Relaxed point defects in HfMgCu2O4 (P2/m)

Each is one defect in a periodic cell, named by the atoms that it adds and removes. Nearby atoms may have rearranged, and its site needn't be the most stable one. Unless it was free, the lattice is the bulk crystal's, which may come from another functional.

Hf in place of one O atom (Cu18Hf10Mg9O35, charge -5, atomic moments summing to 0.6 μB), relaxed in r2SCAN:
72
Lattice="0 9.6296 0 7.2517 3.2099 -5.703 -9.0802 3.2099 -5.7173" pbc="T T T"
Hf -1.936 6.398 -11.069
O -2.802 8.152 -10.432
O -2.741 11.177 -10.443
O -2.859 14.26 -10.42
Cu 0.116 6.428 -9.151
Hf 2.492 7.354 -8.673
Cu -1.87 5.208 -8.649
Cu 0.303 8.831 -8.602
Cu -2.784 11.056 -8.608
Cu 0.058 12.988 -8.606
Cu 1.999 14.375 -8.622
Cu -1.95 7.561 -8.461
Cu -5.429 9.721 -8.408
O -2.681 4.701 -6.928
O -5.483 6.348 -6.843
O 5.378 6.411 -6.8
O 5.383 9.526 -6.79
O -2.737 11.028 -6.778
O -5.538 12.788 -6.809
O 2.677 7.722 -6.656
O -2.76 8.171 -6.704
O -0.09 9.583 -6.686
O 2.772 11.21 -6.741
O -0.106 12.759 -6.714
O 2.666 4.998 -6.578
O -5.417 9.633 -6.575
O 5.465 12.806 -6.598
O 0.042 6.407 -6.358
Hf -3.548 6.409 -6.126
Hf 1.796 9.555 -6.069
Hf -3.604 12.739 -6.09
Hf 1.798 12.837 -6.006
Mg -6.365 4.824 -5.737
Mg -0.944 4.755 -5.704
Mg 4.48 4.829 -5.668
Mg 4.491 7.949 -5.664
Mg -6.396 7.97 -5.728
Mg -0.897 11.161 -5.675
Mg 4.466 11.178 -5.661
Mg -0.919 8.028 -5.64
Mg -6.371 11.194 -5.591
Hf -3.688 9.584 -5.374
Hf 1.714 6.355 -5.347
O -4.403 4.698 -4.919
O -1.929 3.164 -4.773
O 3.51 3.196 -4.753
O -2.026 6.339 -4.752
O -7.379 6.448 -4.842
O -4.536 7.754 -4.833
O -7.411 9.485 -4.772
O 3.516 9.542 -4.776
O 0.99 11.19 -4.786
O -4.389 11.439 -4.781
O 0.88 4.581 -4.658
O 0.98 8.157 -4.579
O -1.8 9.61 -4.593
O 3.654 6.42 -4.509
Cu -4.821 6.688 -3.177
Cu 3.452 3.142 -2.942
Cu -1.92 3.246 -2.934
Cu 0.85 4.477 -2.868
Cu -2.141 6.259 -2.911
Cu 3.451 9.513 -2.936
Cu 0.961 11.131 -2.905
Cu -4.411 8.977 -2.805
Cu 0.987 8.272 -2.739
Cu -1.876 9.592 -2.741
O 0.824 4.808 -1.1
O 0.849 1.447 -1.004
O 0.858 8.106 -0.891
Hf -0.015 3.135 -0.097
Hf -0.074 6.407 -0.051

Hf in place of one Cu atom (Cu17Hf10Mg9O36, charge +3), loosely relaxed in r2SCAN:
72
Lattice="0 9.6296 0 7.2517 3.2099 -5.703 -9.0802 3.2099 -5.7173" pbc="T T T"
Hf -1.905 6.437 -11.238
Hf -1.841 9.619 -11.23
O -2.689 11.303 -10.369
O -2.717 14.375 -10.37
O -0.082 6.433 -10.305
O -2.883 8.027 -10.152
Hf -4.485 8.011 -8.624
Cu 0.2 9.663 -8.587
Cu 0.127 12.839 -8.603
Cu 2.584 14.378 -8.579
Cu 0.14 6.372 -8.488
Cu 2.681 8.064 -8.544
Cu -2.719 11.429 -8.545
Cu -5.414 12.87 -8.534
Cu -2.746 14.24 -8.546
O -5.2 9.36 -7.163
O -5.22 6.66 -7.144
O -2.942 8.02 -7.052
O -2.754 4.758 -6.721
O 2.692 4.823 -6.713
O 0.141 6.4 -6.657
O 5.528 6.445 -6.672
O 2.771 7.96 -6.665
O 0.096 9.64 -6.746
O -2.744 11.281 -6.722
O 2.758 11.279 -6.695
O 0.119 12.831 -6.73
O 5.501 12.818 -6.732
O -5.428 12.863 -6.69
Mg 4.563 4.815 -5.963
Hf -3.58 6.425 -5.766
Mg -0.826 8.024 -5.788
Mg 4.626 8.092 -5.78
Hf -3.575 9.62 -5.771
Mg 4.598 11.193 -5.766
Hf 1.835 3.218 -5.66
Mg -0.87 4.799 -5.734
Mg -6.346 8.008 -5.736
Hf 1.864 9.627 -5.746
Mg -0.872 11.238 -5.727
Hf -3.616 3.202 -5.613
Mg -6.421 4.731 -5.615
Hf 1.858 6.404 -5.589
Mg -6.415 11.349 -5.604
O -1.834 6.494 -4.799
O -4.501 8.025 -4.764
O -1.833 9.549 -4.774
O -7.199 9.638 -4.781
O -1.816 3.209 -4.662
O -4.541 4.894 -4.721
O -7.189 6.409 -4.733
O 3.651 9.633 -4.663
O -4.555 11.147 -4.743
O 0.946 4.79 -4.626
O 0.985 8.062 -4.644
O 0.986 11.209 -4.628
O 3.697 3.418 -4.491
O 3.681 6.146 -4.425
Cu 3.101 2.431 -2.904
Cu -1.788 6.486 -2.939
Cu 3.183 7.282 -2.884
Cu -4.54 8.038 -2.88
Cu -1.779 9.528 -2.899
Cu 0.802 1.571 -2.778
Cu -1.737 3.249 -2.824
Cu 0.796 4.7 -2.805
Cu 0.869 8.146 -2.812
O -1.719 6.433 -1.093
O 0.869 4.735 -0.973
O 0.863 8.125 -0.97
O 0.777 1.59 -0.91
Hf 0.062 6.426 -0.068

Hf in place of one Cu atom (Cu17Hf10Mg9O36, charge +2, atomic moments summing to 0.8 μB), loosely relaxed in r2SCAN:
72
Lattice="0 9.6296 0 7.2517 3.2099 -5.703 -9.0802 3.2099 -5.7173" pbc="T T T"
Hf -1.906 6.421 -11.216
Hf -1.839 9.619 -11.234
O -2.71 11.303 -10.369
O -2.713 14.347 -10.362
O -2.853 8.036 -10.116
Hf -4.466 8.035 -8.649
Cu 2.664 8.05 -8.564
Cu 0.21 9.601 -8.636
Cu 2.713 11.3 -8.55
Cu 0.155 12.858 -8.572
Cu 0.152 6.373 -8.504
Cu -2.839 11.423 -8.55
Cu -2.709 14.23 -8.538
Cu 2.566 14.342 -8.546
O -5.132 6.689 -7.152
O -5.201 9.376 -7.138
O -2.895 8.042 -7.01
O 0.071 9.586 -6.812
O -2.739 4.762 -6.716
O 2.678 4.771 -6.674
O 0.134 6.403 -6.675
O 5.519 6.429 -6.671
O 2.775 7.938 -6.695
O -2.766 11.282 -6.722
O 2.749 11.324 -6.662
O 0.145 12.835 -6.691
O 5.51 12.804 -6.723
O -5.423 12.862 -6.705
Mg 4.552 4.795 -5.968
Hf -3.569 6.433 -5.762
Mg -0.846 8.021 -5.816
Mg 4.616 8.092 -5.789
Hf 1.842 9.628 -5.794
Mg -0.877 11.224 -5.788
Mg 4.594 11.189 -5.758
Mg -6.431 4.722 -5.682
Mg -0.86 4.797 -5.737
Mg -6.334 8.014 -5.745
Hf -3.572 9.613 -5.747
Hf -3.623 3.214 -5.614
Hf 1.855 6.386 -5.607
Mg -6.409 11.335 -5.617
Hf 1.82 3.184 -5.465
O -7.163 6.396 -4.777
O -1.821 6.495 -4.794
O -7.202 9.634 -4.762
O -1.826 9.557 -4.771
O -1.829 3.201 -4.662
O -4.551 4.899 -4.735
O -4.499 8.025 -4.738
O 1.011 8.055 -4.661
O 3.625 9.65 -4.697
O 0.864 11.087 -4.712
O -4.557 11.159 -4.722
O -7.314 3.216 -4.617
O 0.914 4.845 -4.618
O 3.794 3.47 -4.462
O 3.679 6.173 -4.418
Cu 2.836 2.687 -2.859
Cu -1.807 6.508 -2.939
Cu 3.43 7.412 -2.887
Cu -1.755 9.541 -2.895
Cu 0.744 1.614 -2.802
Cu -1.711 3.209 -2.825
Cu 0.89 4.375 -2.803
Cu 0.952 8.174 -2.822
Cu 3.604 9.774 -2.843
O -1.724 6.433 -1.096
O 0.865 4.73 -0.961
O 0.873 8.113 -0.975
O 0.713 1.565 -0.873
Hf 0.065 6.414 -0.084

Hf in place of one Mg atom (Cu18Hf10Mg8O36, charge +1, atomic moments summing to 0.8 μB), loosely relaxed in r2SCAN:
72
Lattice="0 9.6296 0 7.2517 3.2099 -5.703 -9.0802 3.2099 -5.7173" pbc="T T T"
O -2.715 8.028 -10.352
O -2.712 11.264 -10.41
O -2.71 14.409 -10.354
Cu -0.065 6.418 -8.571
Cu 0.05 9.597 -8.585
Cu -2.714 11.261 -8.585
Cu -0.042 12.857 -8.563
Cu -2.729 4.889 -8.5
Cu -5.381 6.414 -8.544
Cu -2.758 7.91 -8.509
O -0.013 9.624 -6.755
O -5.45 9.651 -6.753
O -2.734 11.244 -6.764
O -5.432 12.823 -6.77
O 2.669 4.804 -6.73
O -2.791 4.862 -6.653
O -5.375 6.405 -6.682
O 0.046 6.418 -6.745
O 5.475 6.402 -6.717
O -2.774 7.951 -6.67
O 2.69 7.954 -6.739
O 5.441 9.64 -6.693
O 2.707 11.298 -6.722
O 0.024 12.837 -6.724
O 5.471 12.846 -6.712
Hf 1.83 9.622 -5.86
Hf -6.349 4.8 -5.847
Hf -3.623 9.62 -5.778
Hf 1.803 3.204 -5.687
Mg -0.881 4.826 -5.75
Mg 4.487 4.811 -5.708
Hf 1.805 6.426 -5.685
Mg -0.889 8.032 -5.722
Mg 4.496 8.029 -5.694
Mg -6.354 8.087 -5.717
Mg -6.353 11.185 -5.696
Mg -0.886 11.211 -5.71
Mg 4.496 11.222 -5.668
Hf -3.545 12.799 -5.702
Hf 7.15 3.169 -5.627
Hf 7.16 6.446 -5.65
Hf -3.572 6.44 -5.389
O -1.827 3.211 -4.686
O 3.609 3.215 -4.661
O -7.274 3.263 -4.728
O -4.608 4.694 -4.713
O 0.933 4.812 -4.668
O -7.261 6.345 -4.739
O -1.708 6.424 -4.685
O 3.616 6.408 -4.696
O -4.569 8.135 -4.715
O 0.952 8.065 -4.706
O -7.335 9.64 -4.704
O -1.874 9.637 -4.701
O 3.558 9.622 -4.724
O -4.508 11.236 -4.711
O 0.939 11.192 -4.714
Cu -1.803 3.195 -2.851
Cu -4.324 5.298 -2.852
Cu 3.62 6.425 -2.866
Cu -4.418 7.764 -2.867
Cu 0.912 8.092 -2.865
Cu -1.824 9.649 -2.861
Cu 3.582 9.613 -2.901
Cu -4.531 11.2 -2.867
Cu 0.854 11.17 -2.885
Cu 0.905 4.811 -2.84
Cu -1.964 6.43 -2.838
O 0.833 1.593 -1.027
O 0.884 4.77 -1.003
O 0.863 8.078 -1.015
Hf -0.001 6.427 -0.086

Hf in place of one Mg atom (Cu40Hf21Mg19O80, charge +2), relaxed in r2SCAN:
160
Lattice="0 -12.8395 0 -1.8286 -6.4197 -11.4203 12.6956 -6.4197 -5.6982" pbc="T T T"
O 9.986 -24.074 -16.1
O 9.974 -20.854 -16.09
O 9.992 -17.654 -16.1
O 9.974 -14.453 -16.09
Cu 7.243 -22.468 -14.266
Cu 9.948 -20.857 -14.255
Cu 7.238 -19.257 -14.265
Cu 9.958 -17.657 -14.265
Cu 7.238 -16.049 -14.265
Cu 9.947 -14.452 -14.256
Cu 7.243 -12.837 -14.266
Cu 4.522 -11.235 -14.267
Cu 9.956 -11.236 -14.262
O 4.509 -20.873 -12.442
O 9.944 -20.867 -12.428
O 7.275 -19.265 -12.424
O 1.821 -19.217 -12.425
O 4.496 -17.654 -12.432
O 9.938 -17.654 -12.434
O 1.822 -16.094 -12.426
O 7.275 -16.043 -12.424
O 4.509 -14.438 -12.442
O 9.943 -14.442 -12.428
O 1.837 -12.846 -12.43
O 7.287 -12.833 -12.427
O 4.493 -11.235 -12.433
O 9.947 -11.235 -12.431
O 1.838 -9.625 -12.43
O 7.287 -9.636 -12.427
Mg 6.378 -20.889 -11.421
Hf 3.722 -19.3 -11.415
Hf 9.072 -19.26 -11.41
Hf 0.893 -17.655 -11.422
Mg 6.386 -17.654 -11.432
Hf 3.722 -16.009 -11.412
Hf 9.072 -16.048 -11.41
Mg 0.894 -14.385 -11.42
Mg 6.379 -14.42 -11.423
Hf 3.624 -12.825 -11.404
Hf 9.073 -12.835 -11.401
Mg 0.894 -11.235 -11.418
Mg 6.354 -11.235 -11.417
Hf 3.624 -9.646 -11.402
Hf 9.073 -9.633 -11.401
Mg 0.893 -8.085 -11.419
O 8.191 -20.864 -10.387
O 5.426 -19.25 -10.391
O 10.854 -19.256 -10.397
O 2.729 -17.655 -10.405
O 8.191 -17.654 -10.388
O -0.033 -16.094 -10.412
O 5.427 -16.057 -10.391
O 10.854 -16.051 -10.397
O 2.736 -14.472 -10.413
O 8.191 -14.444 -10.387
O -0.05 -12.845 -10.407
O 5.404 -12.849 -10.402
O 10.856 -12.84 -10.389
O 2.734 -11.236 -10.394
O 8.187 -11.234 -10.386
O -0.05 -9.624 -10.407
O 5.404 -9.621 -10.402
O 10.856 -9.628 -10.389
O 2.736 -7.997 -10.413
O -0.034 -6.375 -10.412
Cu 10.865 -19.25 -8.565
Cu 2.73 -17.654 -8.553
Cu 8.153 -17.656 -8.555
Cu 10.865 -16.051 -8.564
Cu 2.717 -14.452 -8.572
Cu 8.153 -14.444 -8.555
Cu -0.016 -12.84 -8.566
Cu 5.429 -12.847 -8.561
Cu 10.882 -12.844 -8.552
Cu 2.717 -11.234 -8.562
Cu 8.153 -11.236 -8.555
Cu -0.017 -9.631 -8.566
Cu 5.43 -9.626 -8.561
Cu 10.881 -9.625 -8.552
Cu 2.717 -8.016 -8.572
Cu 8.153 -8.028 -8.555
Cu 5.443 -19.252 -8.547
Cu -0.018 -16.071 -8.549
Cu 5.443 -16.054 -8.546
Cu -0.02 -6.393 -8.55
O 10.884 -19.251 -6.721
O 8.118 -17.654 -6.722
O 0.025 -16.05 -6.721
O 5.457 -16.052 -6.714
O 10.884 -16.057 -6.72
O 2.68 -14.45 -6.738
O 8.118 -14.445 -6.723
O 0.02 -12.843 -6.73
O 5.456 -12.842 -6.724
O 10.906 -12.849 -6.711
O 2.684 -11.236 -6.734
O 8.123 -11.235 -6.724
O 0.02 -9.629 -6.73
O 5.456 -9.63 -6.724
O 10.906 -9.621 -6.711
O 2.68 -8.021 -6.739
O 8.119 -8.025 -6.723
O 0.025 -6.42 -6.721
O 5.457 -6.418 -6.715
O 2.687 -4.816 -6.727
Mg 9.924 -17.653 -5.681
Hf 1.811 -16.051 -5.695
Hf 7.239 -16.048 -5.699
Hf 12.589 -16.008 -5.696
Mg -0.91 -14.445 -5.705
Mg 4.524 -14.445 -5.71
Mg 9.932 -14.419 -5.69
Hf 1.804 -12.84 -5.723
Hf 7.237 -12.836 -5.71
Hf 12.688 -12.824 -5.712
Mg -0.911 -11.235 -5.717
Mg 4.525 -11.235 -5.716
Mg 9.957 -11.235 -5.694
Hf 1.804 -9.631 -5.724
Hf 7.237 -9.634 -5.71
Hf 12.687 -9.645 -5.711
Mg -0.91 -8.025 -5.706
Mg 4.525 -8.026 -5.711
Mg 9.932 -8.049 -5.69
Hf 12.589 -6.461 -5.697
Hf 1.811 -6.421 -5.695
Hf 7.239 -6.421 -5.7
Mg -0.91 -4.815 -5.7
Mg 4.526 -4.815 -5.698
O 3.594 -16.048 -4.687
O 9.035 -16.042 -4.686
O 0.936 -14.44 -4.679
O 6.365 -14.442 -4.683
O 3.59 -12.839 -4.696
O 9.023 -12.833 -4.683
O 0.93 -11.235 -4.69
O 6.362 -11.235 -4.68
O 3.589 -9.63 -4.697
O 9.024 -9.636 -4.684
O 0.936 -8.03 -4.68
O 6.365 -8.028 -4.684
O 3.594 -6.423 -4.687
O 9.035 -6.425 -4.687
O 0.932 -4.815 -4.684
O 6.371 -4.815 -4.677
Cu 6.357 -14.452 -2.856
Cu 3.632 -12.816 -2.868
Cu 0.893 -11.236 -2.864
Cu 3.633 -9.654 -2.868
Cu 6.355 -8.021 -2.856
Cu 3.632 -6.42 -2.851
Cu 0.907 -4.814 -2.856
Cu 3.632 -3.214 -2.851
Cu 0.901 -14.435 -2.845
Cu 6.348 -11.235 -2.849
Cu 0.898 -8.033 -2.846
O 0.883 -11.234 -1.012
O 0.878 -8.053 -1.004
O 0.882 -4.815 -1.023
O 0.878 -1.577 -1.004

Mg in place of one Hf atom (Cu40Hf19Mg21O80, charge -2), relaxed in r2SCAN:
160
Lattice="0 -12.8395 0 -1.8286 -6.4197 -11.4203 12.6956 -6.4197 -5.6982" pbc="T T T"
O 9.966 -24.042 -16.085
O 9.99 -20.859 -16.099
O 9.99 -17.659 -16.099
O 9.967 -14.476 -16.085
Cu 7.241 -22.48 -14.264
Cu 9.971 -20.869 -14.273
Cu 7.244 -19.257 -14.26
Cu 9.973 -17.651 -14.273
Cu 7.243 -16.036 -14.264
Cu 9.946 -14.445 -14.276
Cu 9.945 -11.236 -14.276
Cu 7.232 -12.839 -14.248
O 1.868 -19.261 -12.458
O 4.5 -20.864 -12.435
O 9.939 -20.863 -12.435
O 7.28 -19.26 -12.419
O 4.499 -17.657 -12.435
O 9.939 -17.656 -12.435
O 1.834 -16.054 -12.437
O 7.269 -16.046 -12.422
O 4.492 -14.447 -12.435
O 9.937 -14.438 -12.437
O 1.832 -12.841 -12.44
O 7.264 -12.84 -12.407
O 4.492 -11.234 -12.435
O 9.937 -11.241 -12.437
O 1.835 -9.627 -12.437
O 7.269 -9.634 -12.421
Mg 6.335 -20.864 -11.41
Hf 3.602 -19.261 -11.407
Hf 9.07 -19.259 -11.4
Mg 0.826 -17.704 -11.401
Mg 6.335 -17.654 -11.41
Hf 3.596 -16.059 -11.419
Hf 9.066 -16.044 -11.426
Mg 0.869 -14.454 -11.422
Mg 6.331 -14.447 -11.404
Hf 3.603 -12.84 -11.423
Hf 9.064 -12.839 -11.416
Mg 0.869 -11.227 -11.423
Mg 6.331 -11.233 -11.403
Hf 3.597 -9.622 -11.419
Hf 9.066 -9.635 -11.425
Mg 0.827 -7.975 -11.401
O 8.187 -20.871 -10.396
O 5.411 -19.259 -10.399
O 10.848 -19.259 -10.389
O 2.74 -17.656 -10.39
O 8.187 -17.646 -10.397
O -0.03 -16.026 -10.398
O 5.398 -16.048 -10.399
O 10.844 -16.045 -10.402
O 2.737 -14.445 -10.397
O 8.184 -14.446 -10.39
O -0.03 -12.84 -10.404
O 5.392 -12.84 -10.397
O 10.845 -12.839 -10.396
O 2.737 -11.235 -10.396
O 8.184 -11.233 -10.389
O -0.029 -9.655 -10.397
O 5.398 -9.631 -10.398
O 10.844 -9.632 -10.401
O 2.74 -8.025 -10.389
O -0.011 -6.42 -10.403
Cu 2.676 -17.661 -8.558
Cu 8.189 -17.662 -8.561
Cu 5.433 -16.05 -8.56
Cu 0 -16.035 -8.563
Cu 10.866 -16.03 -8.556
Cu 2.699 -14.446 -8.564
Cu 8.169 -14.449 -8.556
Cu -0.003 -12.842 -8.567
Cu 5.434 -12.84 -8.559
Cu 10.871 -12.837 -8.552
Cu 2.699 -11.23 -8.563
Cu 8.169 -11.233 -8.554
Cu 0.001 -9.649 -8.562
Cu 5.435 -9.63 -8.559
Cu 10.868 -9.645 -8.555
Cu 2.679 -8.018 -8.557
Cu 8.19 -8.019 -8.56
Cu 0.012 -6.419 -8.591
Cu 5.434 -6.42 -8.559
Cu 10.856 -19.26 -8.528
O 10.878 -19.26 -6.716
O 8.127 -17.655 -6.73
O 0.024 -16.047 -6.717
O 5.47 -16.049 -6.72
O 10.897 -16.024 -6.722
O 2.684 -14.447 -6.73
O 8.13 -14.444 -6.722
O 0.022 -12.841 -6.723
O 5.476 -12.84 -6.722
O 10.898 -12.839 -6.714
O 2.684 -11.234 -6.728
O 8.131 -11.235 -6.722
O 10.898 -9.654 -6.72
O 0.023 -9.635 -6.716
O 5.47 -9.631 -6.72
O 2.681 -8.033 -6.722
O 8.128 -8.023 -6.729
O 0.02 -6.421 -6.73
O 5.457 -6.42 -6.719
O 2.681 -4.808 -6.722
Mg 10.041 -17.704 -5.717
Hf 7.271 -16.058 -5.699
Hf 1.802 -16.045 -5.693
Mg 9.998 -14.453 -5.696
Mg -0.914 -14.442 -5.702
Mg 4.536 -14.447 -5.715
Hf 1.804 -12.841 -5.703
Hf 7.265 -12.839 -5.696
Mg -0.914 -11.238 -5.702
Mg 4.537 -11.233 -5.715
Mg 9.999 -11.226 -5.696
Hf 1.802 -9.635 -5.692
Hf 7.271 -9.621 -5.699
Mg -0.914 -8.022 -5.719
Mg 4.532 -8.025 -5.708
Mg 10.042 -7.975 -5.718
Hf 1.798 -6.421 -5.719
Hf 7.265 -6.418 -5.711
Mg -0.914 -4.818 -5.718
Mg 4.532 -4.815 -5.709
O 9.033 -16.052 -4.681
O 3.599 -16.046 -4.697
O 0.931 -14.439 -4.682
O 6.375 -14.446 -4.684
O 3.603 -12.84 -4.711
O 9.036 -12.839 -4.678
O 0.931 -11.242 -4.682
O 6.376 -11.232 -4.684
O 3.599 -9.634 -4.697
O 9.034 -9.625 -4.682
O 0.928 -8.023 -4.684
O 6.369 -8.023 -4.684
O 3.588 -6.42 -4.699
O 9 -6.418 -4.661
O 0.929 -4.817 -4.684
O 6.368 -4.815 -4.683
Cu 3.635 -12.84 -2.87
Cu 3.625 -9.643 -2.854
Cu 3.623 -6.423 -2.859
Cu 3.626 -3.2 -2.855
Cu 0.922 -14.443 -2.842
Cu 6.349 -14.445 -2.849
Cu 0.922 -11.235 -2.842
Cu 6.349 -11.234 -2.849
Cu 0.895 -8.028 -2.845
Cu 6.347 -8.026 -2.849
Cu 0.897 -4.811 -2.846
Cu 6.347 -4.814 -2.849
O 0.9 -11.203 -1.034
O 0.877 -8.021 -1.019
O 0.878 -4.82 -1.02
O 0.902 -1.638 -1.034
Hf -0.001 -9.725 0
Hf 0 -6.42 0
Hf 0.001 -3.115 0.001
Mg 0 0 0

One Cu vacancy (Cu39Hf20Mg20O80, charge -1), relaxed in r2SCAN:
159
Lattice="0 -12.8395 0 -1.8286 -6.4197 -11.4203 12.6956 -6.4197 -5.6982" pbc="T T T"
Hf 10.839 -22.512 -17.024
Hf 10.84 -12.797 -17.026
O 10.003 -24.074 -16.086
O 9.981 -20.839 -16.089
O 9.997 -17.654 -16.105
O 9.98 -14.468 -16.089
Cu 7.156 -22.426 -14.268
Cu 4.536 -20.874 -14.271
Cu 9.967 -20.727 -14.264
Cu 7.248 -19.256 -14.266
Cu 9.96 -17.655 -14.264
Cu 7.249 -16.046 -14.266
Cu 9.959 -14.582 -14.264
Cu 4.533 -14.439 -14.27
Cu 7.157 -12.882 -14.269
Cu 4.534 -11.236 -14.273
O 4.494 -20.865 -12.436
O 9.947 -20.839 -12.44
O 1.84 -19.257 -12.437
O 7.278 -19.255 -12.425
O 4.497 -17.655 -12.439
O 9.929 -17.653 -12.423
O 1.84 -16.052 -12.437
O 7.278 -16.053 -12.424
O 9.946 -14.469 -12.439
O 4.494 -14.445 -12.436
O 1.828 -12.841 -12.433
O 7.25 -12.85 -12.436
O 4.49 -11.235 -12.438
O 9.925 -11.233 -12.442
O 1.828 -9.63 -12.432
O 7.249 -9.62 -12.435
Hf 9.088 -12.796 -11.504
Mg 11.755 -11.234 -11.451
Hf 9.088 -9.671 -11.503
Mg 6.35 -20.871 -11.406
Mg 11.778 -20.86 -11.4
Hf 3.618 -19.259 -11.415
Hf 9.056 -19.27 -11.386
Mg 0.889 -17.654 -11.423
Mg 6.343 -17.654 -11.417
Mg 11.773 -17.654 -11.403
Hf 3.618 -16.05 -11.414
Hf 9.056 -16.037 -11.384
Mg 0.881 -14.451 -11.427
Mg 6.35 -14.437 -11.406
Mg 11.777 -14.448 -11.4
Hf 3.614 -12.84 -11.418
Mg 0.888 -11.234 -11.415
Mg 6.343 -11.235 -11.41
Hf 3.614 -9.63 -11.417
Mg 0.882 -8.018 -11.427
O 8.189 -20.882 -10.401
O 5.404 -19.259 -10.401
O 10.851 -19.252 -10.383
O 2.742 -17.655 -10.394
O 8.176 -17.654 -10.38
O 10.851 -16.056 -10.382
O -0.017 -16.039 -10.396
O 5.404 -16.048 -10.4
O 2.738 -14.445 -10.397
O 8.189 -14.424 -10.401
O 10.841 -12.854 -10.409
O -0.046 -12.836 -10.407
O 5.392 -12.837 -10.396
O 2.735 -11.235 -10.393
O 8.179 -11.234 -10.41
O -0.045 -9.633 -10.407
O 5.392 -9.632 -10.396
O 10.841 -9.613 -10.408
O 2.738 -8.024 -10.396
O -0.016 -6.429 -10.397
Cu 2.696 -17.652 -8.559
Cu 0.078 -16.007 -8.562
Cu 5.433 -16.048 -8.561
Cu 2.691 -14.451 -8.562
Cu 8.161 -14.432 -8.571
Cu -0.02 -12.842 -8.565
Cu 5.433 -12.837 -8.559
Cu 10.872 -12.841 -8.569
Cu 2.709 -11.232 -8.559
Cu 8.149 -11.237 -8.577
Cu -0.019 -9.629 -8.565
Cu 5.431 -9.636 -8.559
Cu 10.872 -9.618 -8.568
Cu 2.693 -8.014 -8.562
Cu 8.163 -8.038 -8.571
Cu 0.077 -6.465 -8.563
Cu 5.433 -6.423 -8.561
Cu 10.88 -19.268 -8.54
Cu 8.169 -17.655 -8.548
Cu 10.879 -16.046 -8.539
O 10.915 -19.275 -6.7
O 8.142 -17.654 -6.716
O 0.034 -16.034 -6.725
O 5.463 -16.049 -6.721
O 10.914 -16.035 -6.699
O 2.684 -14.442 -6.725
O 8.128 -14.443 -6.735
O 0.025 -12.836 -6.721
O 5.463 -12.838 -6.72
O 10.903 -12.832 -6.725
O 2.68 -11.235 -6.725
O 8.127 -11.234 -6.738
O 0.025 -9.635 -6.72
O 5.462 -9.633 -6.719
O 10.904 -9.636 -6.724
O 2.684 -8.028 -6.725
O 8.127 -8.027 -6.736
O 0.033 -6.436 -6.726
O 5.463 -6.422 -6.721
O 2.684 -4.815 -6.722
Mg 10 -17.655 -5.657
Hf 1.804 -16.047 -5.701
Hf 7.256 -16.047 -5.709
Mg 4.53 -14.444 -5.707
Mg 9.978 -14.44 -5.707
Hf 1.804 -12.84 -5.698
Hf 7.256 -12.84 -5.714
Mg 4.53 -11.235 -5.707
Mg 9.981 -11.234 -5.705
Hf 1.803 -9.629 -5.698
Hf 7.256 -9.629 -5.714
Mg 4.529 -8.026 -5.707
Mg 9.978 -8.028 -5.708
Hf 1.803 -6.422 -5.702
Hf 7.256 -6.422 -5.71
Mg 4.53 -4.815 -5.707
O 3.597 -16.048 -4.692
O 9.026 -16.034 -4.685
O 0.932 -14.442 -4.675
O 6.375 -14.441 -4.687
O 3.598 -12.837 -4.694
O 9.034 -12.834 -4.69
O 0.933 -11.234 -4.673
O 6.378 -11.234 -4.688
O 3.597 -9.632 -4.694
O 9.033 -9.633 -4.69
O 0.931 -8.027 -4.676
O 6.374 -8.028 -4.687
O 3.597 -6.421 -4.692
O 9.026 -6.435 -4.686
O 0.918 -4.815 -4.694
O 6.374 -4.815 -4.689
Cu 3.631 -12.836 -2.855
Cu 6.351 -11.236 -2.853
Cu 3.629 -9.635 -2.854
Cu 3.628 -6.424 -2.852
Cu 0.884 -4.817 -2.862
Cu 3.629 -3.209 -2.852
Cu 0.89 -14.429 -2.839
Cu 0.908 -11.229 -2.834
Cu 0.885 -8.039 -2.841
O 0.881 -11.234 -1.001
O 0.869 -8.044 -1.01
O 0.882 -4.814 -1.03
O 0.87 -1.587 -1.009
Hf 0.003 -6.431 -0.025
Hf 0.003 -3.198 -0.023
